Relaxed structures from a DFT study of one CO molecule in borophosphosilicate glass with three B and two P to 14 Si (modelled as Si28B6P4O75)

They can include metastable forms, forms that only their symmetry keeps from distorting, and reference structures, such as a clean host or a free molecule. Many lattices were held, and may come from another functional. Learned potentials proposed many of the starting structures, and made any amorphous part.

A cell of the film with one added CO (6 B, 1 C, 76 O, 4 P and 28 Si atoms), relaxed in r2SCAN+rVV10:
115
Lattice="11.586 -0.1033 0.2494 -0.1051 11.793 0.2544 0.2481 0.2535 11.7058" pbc="T T T"
O 8.398 1.131 0.448
Si 7.301 2.333 0.434
C 4.333 4.084 0.409
O -0.034 9.678 0.423
Si 1.839 7.013 0.723
O 2.141 8.635 0.779
O 1.872 11.113 0.836
O 0.26 6.741 0.86
O 5.916 1.701 1.032
O 9.556 7.975 1.033
Si 5.414 10.28 1.203
O 7.01 10.605 1.249
O 7.77 3.576 1.335
B 5.948 7.633 1.355
O 4.444 4.206 1.533
O 5.177 8.742 1.616
O 0.097 0.955 1.668
O 9.575 5.424 1.794
Si 10.384 6.791 1.775
Si 1.462 0.132 1.907
O 2.677 6.324 1.921
O 2.615 1.193 2.232
Si 8.936 4.053 2.35
O 4.763 11.285 2.297
Si 5.542 0.934 2.411
O 10.012 2.849 2.411
O 6.169 6.777 2.394
Si 10.528 1.406 2.9
O 9.384 0.242 2.956
O 6.859 0.799 3.299
B 3.202 1.75 3.324
O 10.66 7.329 3.313
O 1.119 10.861 3.347
O 4.56 1.805 3.356
Si 2.719 6.291 3.542
O 8.269 4.326 3.79
Si 5.706 7.067 3.939
Si 8.152 0.196 4.007
O 1.398 7.178 3.983
O 4.089 6.944 4.073
O 2.555 4.842 4.189
O 2.49 2.272 4.353
P 11.476 6.6 4.437
O 6.101 8.548 4.408
O 11.016 1.58 4.459
O 11.28 5.157 4.472
B 1.512 10.566 4.616
O 7.772 10.498 4.799
O 6.503 6.022 4.857
O 2.764 10.909 5.037
Si 7.542 4.82 5.133
O 8.541 1.174 5.243
Si 2.816 3.616 5.199
Si 6.537 9.685 5.449
O 0.599 9.941 5.415
Si 10.01 1.63 5.732
O 4.351 3.73 5.682
O 11.077 7.392 5.707
O 5.306 10.717 5.683
O 6.721 3.586 5.763
B 5.5 3.147 6.158
O 8.662 5.285 6.229
Si 0.289 8.642 6.302
Si 3.803 10.754 6.279
O 9.99 3.046 6.464
O 1.819 3.58 6.478
O 10.492 0.52 6.834
O 6.998 9.006 6.843
O 1.654 8.012 6.858
O 3.707 0.208 7.015
O 5.472 2.115 7.043
O 3.58 9.386 7.091
Si 9.432 4.314 7.283
B 2.755 8.424 7.562
O 10.851 8.887 7.713
O 0.889 1.385 7.772
Si 4.358 1.366 7.938
Si 1.717 2.792 7.887
O 10.748 5.019 7.979
P 11.011 0.788 8.294
O 3.175 2.367 8.407
O 8.373 3.909 8.42
Si 7.262 9.335 8.399
O 8.694 10.074 8.585
O 3.076 7.794 8.714
O 0.89 3.711 8.931
O 5.813 4.427 8.935
O 1.037 6.139 8.932
Si 10.237 9.743 8.903
O 6.053 10.274 8.92
O 3.554 5.237 9.023
O 10.201 1.659 9.132
O 11.087 11.128 9.082
O 5.077 0.789 9.252
P 11.563 4.881 9.322
B 4.889 5.354 9.326
O 7.326 7.987 9.275
Si 2.555 6.46 9.444
Si 7.324 4.245 9.576
O 5.266 6.492 10.01
Si 5.851 11.377 10.087
O 7.692 5.637 10.338
O 10.422 8.895 10.267
O 1.996 10.164 10.299
Si 6.778 6.965 10.388
O 10.773 4.907 10.539
O 7.342 11.829 10.54
O 7.241 3.054 10.641
O 2.574 6.647 11.04
O 5.112 10.776 11.404
P 1.716 10.1 11.724
O 6.734 7.676 11.829
Si 10.342 9.421 11.788
O 9.513 10.787 11.772
Si 8.197 11.682 11.908

A cell of the film with one added CO (6 B, 1 C, 76 O, 4 P and 28 Si atoms), relaxed in r2SCAN+rVV10:
115
Lattice="11.586 -0.1033 0.2494 -0.1051 11.793 0.2544 0.2481 0.2535 11.7058" pbc="T T T"
O 0.022 9.566 0.311
O 8.523 1.11 0.362
Si 7.426 2.312 0.365
Si 1.968 6.936 0.709
O 0.394 6.606 0.788
O 2.197 8.569 0.788
O 1.854 11.036 0.834
O 6.03 1.69 0.933
O 9.661 7.83 0.923
Si 5.459 10.358 1.249
O 7.866 3.517 1.324
B 6.005 7.708 1.347
O 7.054 10.68 1.298
O 9.659 5.353 1.743
Si 10.514 6.681 1.681
O 5.245 8.812 1.663
O 11.505 0.58 1.931
O 2.817 6.26 1.91
O 2.397 1.148 2.235
Si 1.254 11.782 2.162
Si 5.489 1.1 2.336
Si 9.031 4.002 2.326
O 4.788 11.391 2.311
O 10.155 2.843 2.365
O 6.243 6.819 2.356
Si 10.456 1.354 2.885
O 9.115 0.438 2.96
O 4.387 2.084 2.977
B 3.07 1.818 3.194
O 10.812 7.197 3.22
C 9.89 9.674 3.272
O 1.121 10.685 3.336
O 6.637 1.092 3.464
Si 2.846 6.256 3.532
O 8.36 4.253 3.772
Si 5.812 7.08 3.914
O 1.513 7.124 3.97
Si 7.952 0.427 4.085
O 4.199 6.939 4.073
O 2.69 4.812 4.183
O 2.48 2.252 4.336
O 10.975 1.481 4.436
O 11.429 5.061 4.436
P 11.6 6.506 4.384
O 6.211 8.555 4.4
O 9.879 9.583 4.405
B 1.517 10.524 4.63
O 6.628 6.017 4.794
O 7.56 10.726 4.835
O 2.706 11.039 5.048
Si 7.64 4.803 5.103
Si 2.888 3.571 5.185
O 8.498 1.315 5.326
Si 6.478 9.723 5.464
O 0.693 9.856 5.475
O 11.135 7.304 5.625
Si 10.026 1.637 5.744
O 4.429 3.631 5.652
O 5.164 10.614 5.717
O 6.797 3.619 5.796
B 5.589 3.137 6.185
O 8.789 5.283 6.162
Si 0.259 8.553 6.292
Si 3.69 10.8 6.321
O 10.136 3.053 6.479
O 1.902 3.562 6.472
O 10.501 0.502 6.819
O 7.009 9.058 6.838
O 3.737 0.286 7.024
O 1.553 7.905 6.985
O 5.57 2.142 7.114
Si 9.567 4.353 7.243
O 3.316 9.49 7.152
B 2.663 8.408 7.614
O 10.712 8.816 7.597
O 0.94 1.351 7.726
Si 1.763 2.762 7.871
O 10.878 5.074 7.935
Si 4.417 1.4 7.973
P 11.073 0.723 8.267
O 3.218 2.384 8.439
O 8.518 3.99 8.401
Si 7.267 9.363 8.399
O 8.691 10.119 8.588
O 3.159 7.746 8.684
Si 10.229 9.704 8.829
O 0.912 3.669 8.905
O 5.958 4.46 8.908
O 6.041 10.265 8.945
O 3.68 5.201 9.003
O 1.144 6.086 9.005
O 11.175 11.035 8.975
O 10.277 1.543 9.167
O 7.358 7.995 9.243
O 5.113 0.799 9.286
P 11.633 4.867 9.309
B 5.01 5.354 9.31
Si 2.678 6.414 9.444
Si 7.469 4.301 9.561
O 5.346 6.47 10.042
Si 5.874 11.375 10.115
O 10.435 8.842 10.178
O 2.139 10.09 10.288
O 7.79 5.687 10.361
Si 6.845 6.999 10.398
O 10.789 4.88 10.489
O 7.38 11.791 10.544
O 7.394 3.078 10.585
O 2.752 6.607 11.034
O 5.144 10.811 11.449
Si 10.382 9.331 11.716
P 1.783 10.016 11.695
O 6.771 7.781 11.803
O 9.523 10.678 11.752
Si 8.261 11.652 11.897

A cell of the film (6 B, 75 O, 4 P and 28 Si atoms), relaxed in r2SCAN+rVV10:
113
Lattice="11.586 -0.1033 0.2494 -0.1051 11.793 0.2544 0.2481 0.2535 11.7058" pbc="T T T"
O 8.381 1.151 0.442
Si 7.288 2.359 0.422
O -0.03 9.666 0.429
Si 1.85 6.987 0.732
O 2.142 8.611 0.808
O 0.272 6.722 0.893
O 1.876 11.091 0.854
O 5.891 1.753 1.013
O 9.563 7.974 1.042
Si 5.411 10.307 1.204
O 7.772 3.593 1.326
O 7.006 10.629 1.255
B 5.946 7.659 1.354
O 5.177 8.768 1.623
O 0.077 0.924 1.661
O 9.573 5.427 1.799
Si 10.389 6.79 1.785
Si 1.442 0.107 1.918
O 2.713 6.273 1.903
O 2.58 1.173 2.262
Si 8.938 4.053 2.345
O 4.755 11.324 2.283
Si 5.521 0.983 2.389
O 10.016 2.85 2.395
O 6.156 6.789 2.383
O 9.352 0.256 2.94
Si 10.514 1.401 2.886
O 6.833 0.847 3.29
B 3.177 1.755 3.33
O 4.533 1.866 3.317
O 10.652 7.324 3.327
O 1.093 10.834 3.356
Si 2.726 6.265 3.527
O 8.268 4.308 3.788
Si 5.701 7.069 3.932
Si 8.12 0.221 3.99
O 1.403 7.157 3.952
O 4.088 6.924 4.074
O 2.555 4.818 4.179
O 11.002 1.569 4.446
O 2.482 2.252 4.384
P 11.483 6.583 4.432
O 6.079 8.552 4.405
O 11.284 5.141 4.461
B 1.488 10.554 4.627
O 6.515 6.029 4.841
O 7.737 10.519 4.77
O 2.738 10.908 5.047
Si 7.544 4.821 5.126
O 8.525 1.183 5.234
Si 2.81 3.609 5.209
Si 6.516 9.699 5.435
O 0.58 9.931 5.433
Si 9.998 1.627 5.721
O 4.345 3.738 5.692
O 11.101 7.364 5.713
O 5.284 10.73 5.668
O 6.716 3.6 5.772
B 5.496 3.158 6.165
O 8.671 5.289 6.213
Si 0.289 8.623 6.314
Si 3.788 10.76 6.28
O 9.99 3.042 6.457
O 1.81 3.587 6.486
O 10.478 0.513 6.821
O 6.986 9.026 6.828
O 1.663 8.011 6.864
O 3.7 0.212 7.018
O 5.466 2.122 7.046
O 3.584 9.391 7.096
Si 9.444 4.321 7.266
B 2.77 8.419 7.561
O 10.842 8.847 7.726
O 0.875 1.381 7.762
Si 4.353 1.371 7.94
Si 1.704 2.786 7.887
O 10.764 5.022 7.955
P 11 0.773 8.281
O 3.163 2.365 8.409
O 8.392 3.93 8.413
Si 7.241 9.338 8.389
O 8.685 10.051 8.585
O 3.108 7.773 8.699
O 0.876 3.703 8.934
O 5.833 4.452 8.922
O 1.055 6.131 8.904
Si 10.229 9.724 8.902
O 6.046 10.294 8.908
O 3.566 5.223 9.042
O 10.187 1.631 9.13
O 11.086 11.109 9.056
O 5.076 0.803 9.255
P 11.568 4.888 9.306
B 4.899 5.354 9.344
O 7.264 7.982 9.253
Si 2.564 6.453 9.439
Si 7.345 4.272 9.568
O 5.257 6.456 10.089
Si 5.853 11.388 10.084
O 7.711 5.663 10.334
O 10.411 8.897 10.277
O 2.014 10.129 10.319
Si 6.771 6.974 10.405
O 10.772 4.938 10.518
O 7.347 11.828 10.536
O 7.248 3.078 10.625
O 2.555 6.652 11.029
O 5.114 10.788 11.401
P 1.725 10.075 11.742
O 6.748 7.718 11.829
Si 10.34 9.426 11.798
O 9.515 10.796 11.789
Si 8.198 11.696 11.91

A cell of the film with one added CO (6 B, 1 C, 76 O, 4 P and 28 Si atoms), relaxed in r2SCAN+rVV10:
115
Lattice="11.5217 0.0742 -0.0318 0.0749 11.6752 -0.374 -0.0308 -0.3733 11.58" pbc="T T T"
O 1.992 3.343 0.225
Si 8.492 8.1 0.237
O 4.175 7.693 0.313
O 3.747 10.416 0.318
O 6.301 11.046 0.251
Si 7.154 0.682 0.369
Si 3.576 3.643 0.379
O 1.842 6.612 0.368
Si 0.29 0.737 0.472
O 3.888 5.228 0.549
O 9.197 9.521 0.468
O 11.149 11.283 0.835
P 3.332 6.651 0.867
O 8.614 0.413 0.991
O 9.477 5.104 1.099
O 6.472 1.938 1.153
Si 5.028 10.759 1.216
Si 9.61 10.894 1.181
B 1.14 3.18 1.292
O 0.391 2.05 1.414
O 4.084 2.953 1.742
O 8.256 7.391 1.679
Si 5.258 1.972 2.228
O 1.101 4.139 2.26
Si 8.818 5.988 2.285
O 4.662 0.482 2.393
O 3.139 6.697 2.431
O 5.424 9.671 2.354
O 9.463 10.756 2.782
O 7.542 5.22 2.927
O 8.82 2.25 3.135
C 9.707 2.939 3.301
O 9.996 6.277 3.343
O 5.28 5.551 3.428
O 5.74 2.526 3.679
Si 3.763 5.936 3.739
B 6.584 5.866 3.67
B 5.305 9.785 3.716
Si 1.438 4.007 3.838
O 2.91 4.627 4.088
Si 10.293 11.063 4.131
O 11.366 0.471 4.153
O 1.537 2.444 4.209
O 4.182 10.364 4.239
O 6.949 6.837 4.539
O 6.288 9.351 4.546
O 0.366 4.832 4.709
O 10.977 9.708 4.706
Si 10.55 5.811 4.782
Si 0.955 1.194 5.036
O 3.589 6.966 5.015
O 6.913 0.963 5.171
P 5.761 2.038 5.163
O 8.715 8.61 5.241
O 4.447 1.217 5.316
Si 7.159 8.228 5.297
Si 3.736 11.501 5.277
O 2.111 0.154 5.429
O 9.373 4.978 5.504
O 10.929 7.167 5.588
O 9.248 -0.03 5.658
Si 10.26 8.632 5.686
Si 8.182 1.031 6.232
O 8.804 2.51 6.229
O 5.936 3.087 6.151
O 0.25 1.775 6.364
O 5.288 5.74 6.483
P 4.121 6.612 6.46
Si 9.19 3.982 6.767
O 3.985 11.051 6.798
O 6.801 8.186 6.882
O 4.41 8.01 7.101
O 2.883 6.024 7.226
O 10.417 9.117 7.214
O 1.761 3.665 7.401
Si 0.379 2.869 7.527
O 10.659 3.954 7.484
O 7.613 0.517 7.635
O 8.109 4.643 7.741
B 5.717 8.019 7.68
Si 2.745 4.683 8.167
O 4.131 3.952 8.442
O 6.026 10.664 8.438
O 10.895 -0.154 8.531
Si 10.251 10.068 8.481
Si 4.532 -0.242 8.61
O 4.792 1.356 8.592
Si 7.476 11.389 8.636
O 0.411 1.997 8.934
O 8.699 10.328 8.857
O 9.411 1.852 8.953
O 5.786 7.865 9.01
Si 4.975 2.825 9.227
Si 7.539 4.51 9.239
P 10.677 1.212 9.279
O 6.505 3.282 9.348
O 3.593 10.971 9.397
O 2.099 5.132 9.571
O 6.804 5.867 9.709
O 11.097 9.456 9.705
O 0.525 7.238 9.863
B 6.58 7.197 9.897
B 0.676 8.589 9.95
O 8.816 4.283 10.211
O 1.895 9.111 10.247
O 7.245 0.592 10.367
Si 1.056 5.879 10.535
O 4.344 2.692 10.717
Si 2.765 10.409 10.657
O 10.826 0.887 10.777
O 11.336 4.964 10.809
O 7.114 7.893 10.947
O 9.466 6.755 10.987
Si 9.762 5.164 11.148
O 1.697 -0.079 11.517

A cell of the film with one added CO (6 B, 1 C, 76 O, 4 P and 28 Si atoms), relaxed in r2SCAN+rVV10:
115
Lattice="11.5217 0.0742 -0.0318 0.0749 11.6752 -0.374 -0.0308 -0.3733 11.58" pbc="T T T"
O 1.988 3.36 0.217
Si 8.486 8.119 0.242
O 1.87 6.591 0.349
O 4.191 7.695 0.323
O 3.749 10.431 0.318
O 6.298 11.075 0.259
Si 7.153 0.713 0.394
Si 3.578 3.636 0.365
Si 0.268 0.754 0.469
O 3.924 5.22 0.488
O 9.141 9.569 0.451
P 3.36 6.63 0.847
O 11.12 11.308 0.836
O 8.591 0.467 1.079
O 9.485 5.119 1.09
O 6.452 1.968 1.163
Si 5.026 10.776 1.221
Si 9.586 10.913 1.202
B 1.134 3.194 1.283
O 0.365 2.078 1.395
O 4.065 2.97 1.748
O 8.28 7.411 1.691
C 0.63 8.734 2.07
Si 5.24 1.988 2.24
O 1.112 4.139 2.266
Si 8.834 5.997 2.282
O 4.649 0.495 2.401
O 3.163 6.633 2.412
O 1.592 9.214 2.439
O 5.427 9.686 2.353
O 9.465 10.73 2.801
O 7.56 5.227 2.923
O 10.017 6.263 3.341
O 5.294 5.499 3.43
O 5.72 2.533 3.695
Si 3.781 5.901 3.736
B 6.592 5.852 3.664
B 5.319 9.786 3.717
Si 1.448 3.983 3.842
O 2.91 4.61 4.116
O 11.359 0.456 4.156
O 1.546 2.415 4.193
Si 10.287 11.054 4.15
O 4.193 10.346 4.255
O 6.924 6.837 4.53
O 6.318 9.36 4.533
O 0.342 4.775 4.703
O 10.98 9.707 4.74
Si 10.554 5.798 4.783
Si 0.956 1.174 5.032
O 3.619 6.952 4.997
O 6.913 0.962 5.16
P 5.751 2.028 5.174
O 8.729 8.57 5.242
O 4.443 1.199 5.323
Si 7.164 8.222 5.29
Si 3.736 11.482 5.288
O 2.108 0.133 5.44
O 9.368 4.975 5.495
O 10.956 7.152 5.585
O 9.237 -0.043 5.674
Si 10.268 8.61 5.701
Si 8.174 1.029 6.235
O 8.801 2.505 6.206
O 5.925 3.064 6.175
O 0.246 1.771 6.35
O 5.3 5.726 6.487
P 4.134 6.598 6.45
Si 9.185 3.974 6.754
O 3.993 11.032 6.808
O 6.799 8.19 6.874
O 4.412 7.996 7.096
O 2.886 6.01 7.199
O 10.41 9.085 7.234
O 1.762 3.655 7.382
Si 0.376 2.864 7.514
O 10.656 3.948 7.471
O 7.594 0.527 7.639
O 8.103 4.63 7.73
B 5.718 8.02 7.676
Si 2.74 4.678 8.15
O 10.893 -0.164 8.515
O 4.122 3.952 8.452
Si 10.247 10.062 8.484
O 6.025 10.68 8.475
Si 4.529 -0.238 8.62
O 4.792 1.359 8.576
Si 7.477 11.405 8.651
O 9.413 1.849 8.926
O 0.411 1.989 8.919
O 8.697 10.336 8.853
O 5.792 7.884 9.008
Si 4.972 2.822 9.226
Si 7.535 4.516 9.23
P 10.675 1.206 9.26
O 6.499 3.289 9.357
O 3.576 10.994 9.403
O 2.08 5.139 9.542
O 6.798 5.875 9.687
O 11.092 9.468 9.717
B 6.575 7.203 9.896
O 0.527 7.253 9.873
B 0.672 8.602 9.964
O 8.815 4.305 10.201
O 1.889 9.126 10.268
O 7.278 0.605 10.391
Si 1.057 5.885 10.525
O 4.338 2.653 10.713
Si 2.757 10.429 10.669
O 10.812 0.879 10.759
O 11.333 4.98 10.801
O 9.463 6.781 10.985
O 7.097 7.882 10.962
Si 9.76 5.188 11.141
O 1.683 -0.068 11.537

A cell of the film with one added CO (6 B, 1 C, 76 O, 4 P and 28 Si atoms), relaxed in r2SCAN+rVV10:
115
Lattice="11.5217 0.0742 -0.0318 0.0749 11.6752 -0.374 -0.0308 -0.3733 11.58" pbc="T T T"
O 1.989 3.361 0.238
Si 8.507 8.116 0.245
O 4.176 7.705 0.299
O 3.78 10.448 0.323
O 6.335 11.073 0.285
Si 7.174 0.719 0.394
Si 3.573 3.654 0.394
O 1.842 6.623 0.362
Si 0.289 0.745 0.463
O 3.887 5.24 0.549
O 9.185 9.553 0.468
O 11.158 11.289 0.833
P 3.333 6.666 0.857
O 8.633 0.468 1.03
O 9.488 5.108 1.078
O 6.481 1.972 1.175
Si 5.051 10.784 1.233
Si 9.616 10.92 1.189
B 1.11 3.197 1.283
O 0.343 2.078 1.38
O 8.288 7.401 1.687
O 4.081 2.97 1.76
Si 5.264 1.998 2.248
O 1.06 4.145 2.263
Si 8.827 5.978 2.27
O 4.681 0.503 2.414
O 3.146 6.714 2.424
O 5.427 9.685 2.367
O 9.461 10.773 2.787
O 7.543 5.215 2.897
O 10.005 6.241 3.335
O 5.27 5.494 3.379
B 6.567 5.844 3.625
O 5.747 2.549 3.701
Si 3.769 5.924 3.715
B 5.278 9.787 3.726
Si 1.424 3.999 3.832
O 2.884 4.64 4.078
Si 10.291 11.066 4.138
O 11.374 0.462 4.162
O 1.545 2.432 4.187
O 4.144 10.364 4.232
O 6.886 6.832 4.493
O 6.242 9.349 4.577
O 0.329 4.78 4.717
O 10.96 9.7 4.705
Si 10.532 5.792 4.786
Si 0.953 1.202 5.039
O 3.658 6.937 5.005
O 8.698 8.573 5.142
O 6.926 0.955 5.155
P 5.768 2.026 5.174
O 4.455 1.204 5.305
Si 7.143 8.208 5.261
Si 3.735 11.501 5.287
O 2.108 0.18 5.484
O 9.347 4.967 5.495
O 10.91 7.154 5.583
O 9.249 -0.039 5.674
Si 10.22 8.615 5.656
O 1.888 8.951 6.127
Si 8.179 1.023 6.238
O 8.8 2.501 6.224
O 5.942 3.044 6.194
O 0.226 1.814 6.338
O 5.331 5.684 6.489
P 4.177 6.569 6.451
Si 9.168 3.976 6.763
O 4.025 11.041 6.799
O 6.854 8.152 6.862
O 4.471 7.967 7.092
O 2.921 6.008 7.209
C 1.693 9.029 7.242
O 10.303 9.1 7.19
O 1.743 3.683 7.404
Si 0.36 2.886 7.521
O 10.636 3.964 7.491
O 7.59 0.513 7.637
O 8.083 4.635 7.733
B 5.775 7.997 7.669
Si 2.752 4.68 8.165
Si 4.604 11.42 8.258
O 4.125 3.93 8.443
O 10.885 -0.171 8.478
Si 10.23 10.059 8.462
O 6.027 10.67 8.486
O 4.778 1.344 8.625
Si 7.473 11.409 8.659
O 9.408 1.831 8.943
O 0.405 1.982 8.908
O 8.696 10.351 8.884
O 5.844 7.877 9.001
P 10.677 1.187 9.249
Si 4.972 2.818 9.245
Si 7.534 4.509 9.24
O 6.502 3.28 9.365
O 3.557 10.935 9.383
O 2.119 5.148 9.568
O 6.802 5.861 9.727
O 11.096 9.456 9.671
O 0.545 7.249 9.831
B 6.6 7.197 9.909
B 0.678 8.602 9.949
O 8.83 4.298 10.19
O 7.255 0.619 10.39
O 1.859 9.123 10.372
Si 1.067 5.897 10.521
O 10.839 0.834 10.738
O 4.342 2.696 10.736
Si 2.76 10.421 10.689
O 11.346 4.981 10.787
O 9.48 6.775 10.985
O 7.119 7.888 10.968
Si 9.772 5.18 11.132
O 1.721 -0.041 11.548

A cell of the film with one added CO (6 B, 1 C, 76 O, 4 P and 28 Si atoms), relaxed in r2SCAN+rVV10:
115
Lattice="11.5217 0.0742 -0.0318 0.0749 11.6752 -0.374 -0.0308 -0.3733 11.58" pbc="T T T"
O 1.975 3.355 0.247
Si 8.447 8.15 0.249
O 4.138 7.716 0.347
O 3.762 10.44 0.342
O 6.315 11.08 0.326
Si 7.153 0.725 0.432
Si 3.557 3.664 0.408
O 1.806 6.631 0.385
Si 0.28 0.739 0.498
O 9.14 9.582 0.459
O 3.856 5.252 0.57
P 3.293 6.671 0.891
O 11.133 11.291 0.865
O 8.616 0.481 1.065
O 9.424 5.164 1.099
O 6.463 1.979 1.214
Si 9.591 10.921 1.213
B 1.122 3.186 1.313
Si 5.024 10.79 1.264
O 0.381 2.053 1.435
O 8.232 7.452 1.7
O 4.067 2.987 1.776
Si 5.237 2.006 2.277
O 1.079 4.146 2.281
Si 8.774 6.035 2.295
O 4.64 0.515 2.43
O 5.4 9.701 2.407
O 3.089 6.71 2.454
O 9.448 10.734 2.808
O 7.489 5.272 2.927
O 9.772 3.158 3.15
C 8.998 2.35 3.346
O 9.95 6.306 3.362
O 5.231 5.576 3.455
O 5.711 2.551 3.734
B 6.535 5.904 3.685
Si 3.713 5.957 3.765
B 5.259 9.816 3.767
Si 1.399 4.016 3.862
O 2.863 4.647 4.125
O 11.332 0.47 4.187
O 1.495 2.452 4.236
Si 10.254 11.067 4.165
O 4.128 10.404 4.266
O 6.9 6.869 4.561
O 6.224 9.378 4.616
O 0.302 4.83 4.712
Si 10.495 5.824 4.798
O 10.934 9.719 4.763
O 3.536 6.991 5.037
Si 0.906 1.21 5.073
P 5.702 2.059 5.22
O 6.831 0.961 5.251
O 4.372 1.259 5.348
Si 7.107 8.248 5.342
O 8.664 8.63 5.292
O 2.057 0.18 5.512
O 9.321 4.978 5.505
O 10.872 7.17 5.622
Si 3.615 -0.145 5.695
O 9.194 -0.013 5.673
Si 10.211 8.64 5.734
O 5.88 3.106 6.209
Si 8.133 1.039 6.27
O 8.741 2.525 6.267
O 0.171 1.815 6.374
O 5.235 5.759 6.498
P 4.07 6.632 6.481
Si 9.131 4.005 6.784
O 3.988 11.064 6.828
O 6.75 8.189 6.928
O 4.356 8.028 7.125
O 2.834 6.041 7.247
O 10.373 9.117 7.265
O 1.702 3.693 7.41
Si 0.319 2.9 7.545
O 10.597 3.982 7.511
O 7.611 0.524 7.69
O 8.052 4.688 7.744
B 5.657 8.039 7.716
Si 2.695 4.699 8.184
O 10.842 -0.126 8.534
O 4.074 3.959 8.463
Si 10.228 10.089 8.519
O 6.013 10.69 8.496
Si 4.52 -0.222 8.646
O 4.771 1.376 8.622
Si 7.464 11.41 8.697
O 0.373 2.019 8.945
O 8.682 10.343 8.925
O 9.377 1.884 9.018
O 5.711 7.903 9.05
Si 4.941 2.85 9.25
Si 7.49 4.557 9.246
P 10.644 1.232 9.306
O 6.467 3.321 9.361
O 3.572 10.989 9.422
O 2.053 5.149 9.589
O 6.748 5.908 9.721
O 11.113 9.51 9.731
B 6.518 7.235 9.926
O 0.499 7.272 9.879
B 0.674 8.619 9.977
O 8.773 4.34 10.209
O 1.9 9.115 10.29
O 7.235 0.618 10.427
Si 1.019 5.908 10.551
O 4.329 2.714 10.748
Si 2.764 10.42 10.692
O 10.824 0.88 10.795
O 11.289 5.008 10.821
O 9.421 6.812 10.989
O 7.056 7.926 10.976
Si 9.715 5.22 11.152
O 1.691 -0.078 11.558

A cell of the film with one added CO (6 B, 1 C, 76 O, 4 P and 28 Si atoms), relaxed in r2SCAN+rVV10:
115
Lattice="11.5217 0.0742 -0.0318 0.0749 11.6752 -0.374 -0.0308 -0.3733 11.58" pbc="T T T"
O 3.796 10.303 0.063
O 2 3.333 0.162
O 4.249 7.678 0.238
Si 8.523 8.14 0.21
Si 3.577 3.663 0.331
O 1.869 6.699 0.297
Si 7.136 0.614 0.4
O 9.183 9.583 0.441
O 6.35 10.949 0.366
Si 0.319 0.715 0.511
O 3.862 5.245 0.513
P 3.357 6.688 0.807
O 11.163 11.285 0.89
O 8.614 0.462 1.024
O 6.399 1.877 1.102
Si 4.932 10.686 1.12
O 9.73 5.253 1.245
Si 9.609 10.927 1.197
B 1.173 3.179 1.255
O 0.46 2.034 1.433
O 4.066 3 1.714
O 8.289 7.458 1.664
O 4.421 0.452 2.132
Si 5.146 1.892 2.12
O 1.124 4.164 2.195
Si 8.856 6.079 2.325
O 5.115 9.633 2.322
O 3.158 6.769 2.372
O 7.539 5.267 2.807
O 9.446 10.786 2.793
O 5.3 5.672 3.399
O 9.894 6.405 3.503
O 5.681 2.261 3.604
B 6.628 5.892 3.624
Si 3.769 5.997 3.682
B 5.108 9.539 3.682
Si 1.467 4.08 3.776
O 2.959 4.654 3.984
Si 10.243 11.169 4.141
O 11.309 0.588 4.179
O 1.48 2.54 4.219
O 6.264 9.249 4.344
O 3.933 9.734 4.396
O 7.07 6.804 4.53
O 0.44 4.995 4.604
O 4.902 0.274 4.84
Si 10.621 5.927 4.849
O 10.949 9.846 4.762
O 2.237 0.138 5.044
Si 1.031 1.198 4.973
P 5.448 1.716 5.043
O 3.509 6.984 4.985
Si 3.697 11.156 5.121
Si 7.151 8.238 5.233
O 8.694 8.685 5.248
O 6.946 4.214 5.293
O 6.894 1.434 5.505
O 9.12 0.071 5.596
O 10.996 7.305 5.612
O 9.608 5.021 5.699
Si 10.241 8.729 5.698
O 4.57 2.534 5.87
Si 8.245 1.176 6.364
O 9.059 2.553 6.405
C 6.583 4.007 6.359
O 5.256 5.859 6.434
P 4.039 6.664 6.427
O 0.547 1.59 6.462
O 3.836 11.163 6.722
O 6.703 8.253 6.793
Si 9.533 3.998 6.947
O 4.314 8.038 7.12
O 2.853 5.973 7.18
O 10.368 9.18 7.234
O 2.079 3.444 7.53
O 11.05 3.899 7.511
Si 0.671 2.702 7.609
B 5.662 8.048 7.638
O 7.784 0.582 7.773
O 8.533 4.666 8.003
Si 2.876 4.671 8.193
O 5.958 10.725 8.256
Si 4.482 -0.12 8.488
O 4.851 1.456 8.526
O 4.34 4.144 8.535
Si 10.151 10.082 8.522
O 10.675 -0.091 8.569
Si 7.42 11.338 8.636
O 8.579 10.215 8.889
O 0.539 1.846 9.014
O 5.805 7.884 8.962
O 9.538 2.116 9.105
Si 5.083 2.89 9.235
O 3.557 11.141 9.301
P 10.686 1.264 9.365
O 6.638 3.27 9.371
Si 7.673 4.509 9.359
O 2.137 5.146 9.541
O 6.856 5.881 9.597
O 11.051 9.471 9.707
B 6.622 7.203 9.826
O 0.543 7.264 9.776
B 0.663 8.62 9.834
O 1.893 9.178 9.982
O 7.174 0.485 10.39
O 8.75 4.313 10.543
Si 1.086 5.921 10.471
Si 2.761 10.435 10.506
O 4.392 2.713 10.696
O 10.82 0.848 10.839
O 11.376 4.998 10.762
O 7.163 7.884 10.884
O 9.545 6.807 11.007
Si 9.849 5.227 11.254
O 1.705 -0.127 11.528
